Relaxed point defects in TiSn7O16 (C2)

Each is one defect in a periodic cell, named by the atoms that it adds and removes. Nearby atoms may have rearranged, and its site needn't be the most stable one. Unless it was free, the lattice is the bulk crystal's, which may come from another functional.

One interstitial H atom (HO64Sn28Ti4, charge +1), loosely relaxed in r2SCAN+rVV10:
97
Lattice="-0.0317 0 10.3616 0 -11.4054 0 9.3852 -5.7027 5.1795" pbc="T T T"
O 1.076 -11.971 0.843
O 1.227 -9.199 0.808
O 1.076 -6.303 0.917
O 1.237 -3.449 0.891
Sn 2.345 -9.443 2.526
Sn 0.013 -0.96 2.527
Sn 2.335 -3.841 2.575
O 5.928 -13.671 3.475
O 1.217 -10.859 3.504
O 1.253 -7.968 3.47
O 5.932 -7.964 3.469
O 1.022 -5.08 3.543
O 5.788 -5.118 3.483
O 1.233 -2.271 3.469
O 5.695 -10.794 3.557
H 2.564 -11.484 3.932
O 3.408 -11.976 4.267
O 3.441 -9.243 4.319
O 3.595 -6.322 4.251
O 3.422 -3.468 4.286
Sn 7.023 -13.303 5.181
Sn -0.015 -10.48 5.179
Sn 9.367 -10.467 5.179
Ti 4.717 -10.347 5.21
Sn 2.334 -7.604 5.188
Sn 7.036 -7.584 5.155
Sn 4.681 -4.781 5.18
Sn 2.245 -2.041 5.23
O 5.647 -12.015 5.94
O 5.921 -9.21 6.029
O 1.026 -6.309 6.018
O 5.928 -14.867 6.065
O 1.066 -12.045 6.096
O 1.238 -9.175 6.062
O 5.78 -6.313 6.103
O 1.188 -3.593 6.07
O 8.372 -16.466 6.83
O 3.627 -10.776 6.791
O 8.096 -13.643 6.887
O 8.25 -10.824 6.866
O 3.425 -7.964 6.882
O 8.103 -7.971 6.869
O 3.576 -5.131 6.875
O 3.393 -2.296 6.89
Sn 4.674 -12.355 7.71
Sn 7.023 -15.24 7.757
Sn 9.351 -12.35 7.801
Sn 2.323 -9.537 7.764
Sn 7.042 -9.507 7.793
Sn 4.668 -6.658 7.809
Sn 2.332 -3.854 7.814
O 5.932 -13.653 8.623
O 5.761 -10.814 8.632
O 1.227 -7.955 8.622
O 1.02 -10.783 8.724
O 5.959 -7.963 8.666
O 1.056 -5.139 8.677
O 5.725 -5.079 8.722
O 1.243 -2.279 8.662
O 8.135 -14.87 9.444
O 3.576 -12.007 9.424
O 8.309 -6.311 9.423
O 8.285 -11.989 9.501
O 8.135 -9.226 9.542
O 3.416 -9.143 9.452
O 3.598 -6.264 9.495
O 3.436 -3.518 9.541
Sn 7.008 -13.317 10.331
Sn 4.667 -10.458 10.336
Sn 2.301 -7.567 10.311
Ti 9.337 -10.47 10.358
Sn 7.033 -7.589 10.378
Ti 4.677 -4.723 10.354
Sn 2.32 -1.889 10.367
O 5.902 -14.925 11.188
O 5.742 -6.273 11.2
O 5.755 -12.009 11.252
O 5.91 -9.153 11.252
O 8.287 -10.798 11.992
O 3.39 -7.929 12.021
O 3.624 -5.067 11.988
O 8.071 -13.676 12.053
O 3.571 -10.796 12.055
O 8.089 -7.948 12.089
O 8.269 -5.12 12.053
O 3.381 -2.229 12.087
Sn 7.004 -15.225 12.941
Sn 9.353 -12.361 12.904
Sn 4.664 -12.348 12.949
Sn 6.992 -9.54 12.946
Sn 4.679 -6.64 12.9
Sn 9.347 -6.655 13
O 8.244 -12.014 14.614
O 8.081 -9.162 14.641
O 8.105 -14.927 14.696
O 8.29 -6.273 14.697
Ti 9.35 -16.115 15.525

One interstitial H atom (HO64Sn28Ti4, charge +1), loosely relaxed in HSE06:
97
Lattice="-0.0317 0 10.3616 0 -11.4054 0 9.3852 -5.7027 5.1795" pbc="T T T"
O 1.065 -11.989 0.84
O 1.232 -9.217 0.807
O 1.065 -6.319 0.908
O 1.247 -3.465 0.886
Sn 2.347 -9.439 2.531
Sn 0.011 -0.954 2.527
Sn 2.332 -3.836 2.575
O 5.935 -13.656 3.471
O 1.213 -10.851 3.504
O 1.264 -7.956 3.466
O 5.945 -7.946 3.463
O 1.015 -5.07 3.541
O 5.775 -5.099 3.475
O 1.242 -2.258 3.464
O 5.686 -10.784 3.555
H 2.576 -11.488 3.933
O 3.407 -11.985 4.263
O 3.444 -9.254 4.326
O 3.605 -6.336 4.258
O 3.409 -3.482 4.291
Sn 7.022 -13.309 5.181
Sn -0.015 -10.486 5.181
Sn 9.367 -10.475 5.178
Ti 4.719 -10.346 5.215
Sn 2.334 -7.61 5.189
Sn 7.037 -7.588 5.154
Sn 4.68 -4.787 5.181
Sn 2.237 -2.05 5.231
O 5.639 -12.027 5.94
O 5.923 -9.223 6.024
O 1.017 -6.324 6.016
O 5.938 -14.881 6.06
O 1.247 -9.189 6.058
O 5.769 -6.327 6.094
O 1.191 -3.608 6.064
O 1.054 -0.654 6.092
O 8.377 -16.455 6.833
O 3.634 -10.763 6.795
O 8.086 -13.628 6.89
O 8.264 -10.807 6.873
O 8.094 -7.958 6.872
O 3.414 -7.947 6.888
O 3.588 -5.113 6.883
O 3.381 -2.282 6.89
Sn 4.671 -12.349 7.711
Sn 7.021 -15.232 7.757
Sn 9.353 -12.344 7.799
Sn 2.323 -9.528 7.765
Sn 7.044 -9.5 7.791
Sn 4.67 -6.65 7.808
Sn 2.332 -3.844 7.813
O 5.943 -13.637 8.619
O 5.752 -10.797 8.625
O 1.237 -7.939 8.62
O 1.012 -10.769 8.723
O 5.971 -7.949 8.661
O 1.045 -5.121 8.668
O 5.718 -5.067 8.719
O 1.253 -2.264 8.659
O 8.125 -14.885 9.449
O 3.586 -12.023 9.431
O 8.32 -6.325 9.43
O 8.296 -12.005 9.505
O 3.405 -9.159 9.457
O 8.132 -9.242 9.544
O 3.608 -6.28 9.499
O 3.432 -3.535 9.544
Sn 7.008 -13.323 10.332
Sn 4.666 -10.466 10.335
Sn 2.303 -7.575 10.314
Ti 9.336 -10.471 10.358
Sn 7.032 -7.597 10.379
Ti 4.677 -4.724 10.353
Sn 2.32 -1.896 10.367
O 5.906 -14.941 11.183
O 5.747 -12.023 11.241
O 5.92 -9.17 11.245
O 5.732 -6.29 11.197
O 8.294 -10.785 11.995
O 3.381 -7.92 12.028
O 3.629 -5.057 11.99
O 8.06 -13.664 12.058
O 3.581 -10.783 12.06
O 8.081 -7.935 12.092
O 8.278 -5.103 12.061
O 3.374 -2.217 12.091
Sn 7.003 -15.216 12.941
Sn 9.351 -12.355 12.905
Sn 4.67 -12.341 12.941
Sn 6.99 -9.531 12.944
Sn 4.678 -6.634 12.9
Sn 9.347 -6.648 12.999
O 8.253 -12.029 14.62
O 8.069 -9.178 14.645
O 8.101 -14.942 14.701
O 8.298 -6.285 14.701
Ti 9.35 -16.115 15.527

One interstitial H atom (HO64Sn28Ti4, atomic moments summing to 0.9 μB), loosely relaxed in HSE06:
97
Lattice="-0.0317 0 10.3616 0 -11.4054 0 9.3852 -5.7027 5.1795" pbc="T T T"
O 1.066 -11.987 0.839
O 1.227 -9.215 0.809
O 1.068 -6.314 0.911
O 1.248 -3.461 0.885
Sn 2.347 -9.445 2.531
Sn 0.009 -0.953 2.527
Sn 2.333 -3.841 2.576
O 5.936 -13.661 3.473
O 1.218 -10.856 3.503
O 1.264 -7.961 3.466
O 5.944 -7.946 3.463
O 1.02 -5.078 3.546
O 5.777 -5.102 3.474
O 1.234 -2.265 3.464
O 5.692 -10.79 3.559
H 2.581 -11.493 3.936
O 3.399 -11.98 4.263
O 3.45 -9.25 4.327
O 3.603 -6.33 4.256
O 3.41 -3.477 4.291
Sn 7.025 -13.304 5.179
Sn -0.015 -10.487 5.179
Sn 9.368 -10.475 5.177
Ti 4.718 -10.345 5.215
Sn 2.336 -7.605 5.186
Sn 7.034 -7.585 5.155
Sn 4.679 -4.786 5.18
Sn 2.233 -2.047 5.231
O 5.642 -12.023 5.939
O 5.916 -9.22 6.024
O 1.02 -6.321 6.015
O 5.939 -14.876 6.059
O 1.247 -9.183 6.057
O 5.77 -6.322 6.097
O 1.185 -3.605 6.063
O 1.054 -0.65 6.097
O 8.375 -16.457 6.828
O 3.632 -10.764 6.79
O 8.086 -13.629 6.892
O 8.265 -10.809 6.876
O 8.094 -7.962 6.871
O 3.411 -7.945 6.891
O 3.587 -5.115 6.884
O 3.38 -2.286 6.889
Sn 4.668 -12.349 7.709
Sn 7.021 -15.236 7.758
Sn 9.356 -12.345 7.801
Sn 2.321 -9.531 7.765
Sn 7.044 -9.502 7.791
Sn 4.67 -6.649 7.811
Sn 2.332 -3.846 7.812
O 5.938 -13.64 8.619
O 5.755 -10.801 8.622
O 1.233 -7.941 8.621
O 1.016 -10.774 8.728
O 5.969 -7.953 8.66
O 1.048 -5.123 8.665
O 5.722 -5.072 8.724
O 1.251 -2.269 8.66
O 8.126 -14.88 9.449
O 3.583 -12.019 9.429
O 8.316 -6.321 9.428
O 8.295 -12.003 9.505
O 3.406 -9.154 9.456
O 8.137 -9.243 9.542
O 3.606 -6.278 9.5
O 3.435 -3.535 9.543
Sn 7.006 -13.321 10.332
Sn 4.667 -10.466 10.332
Sn 2.3 -7.573 10.316
Ti 9.334 -10.472 10.357
Sn 7.034 -7.592 10.376
Ti 4.675 -4.723 10.354
Sn 2.322 -1.892 10.365
O 5.9 -14.94 11.183
O 5.75 -12.018 11.244
O 5.922 -9.165 11.243
O 5.733 -6.287 11.197
O 8.295 -10.789 11.989
O 3.382 -7.925 12.029
O 3.626 -5.061 11.984
O 8.061 -13.667 12.058
O 3.581 -10.787 12.058
O 8.082 -7.937 12.092
O 8.277 -5.106 12.062
O 3.375 -2.22 12.091
Sn 7.004 -15.219 12.941
Sn 9.351 -12.355 12.903
Sn 4.673 -12.341 12.944
Sn 6.991 -9.535 12.946
Sn 4.676 -6.633 12.9
Sn 9.348 -6.647 13.002
O 8.252 -12.025 14.619
O 8.072 -9.173 14.647
O 8.106 -14.941 14.701
O 8.296 -6.282 14.701
Ti 9.349 -16.112 15.529
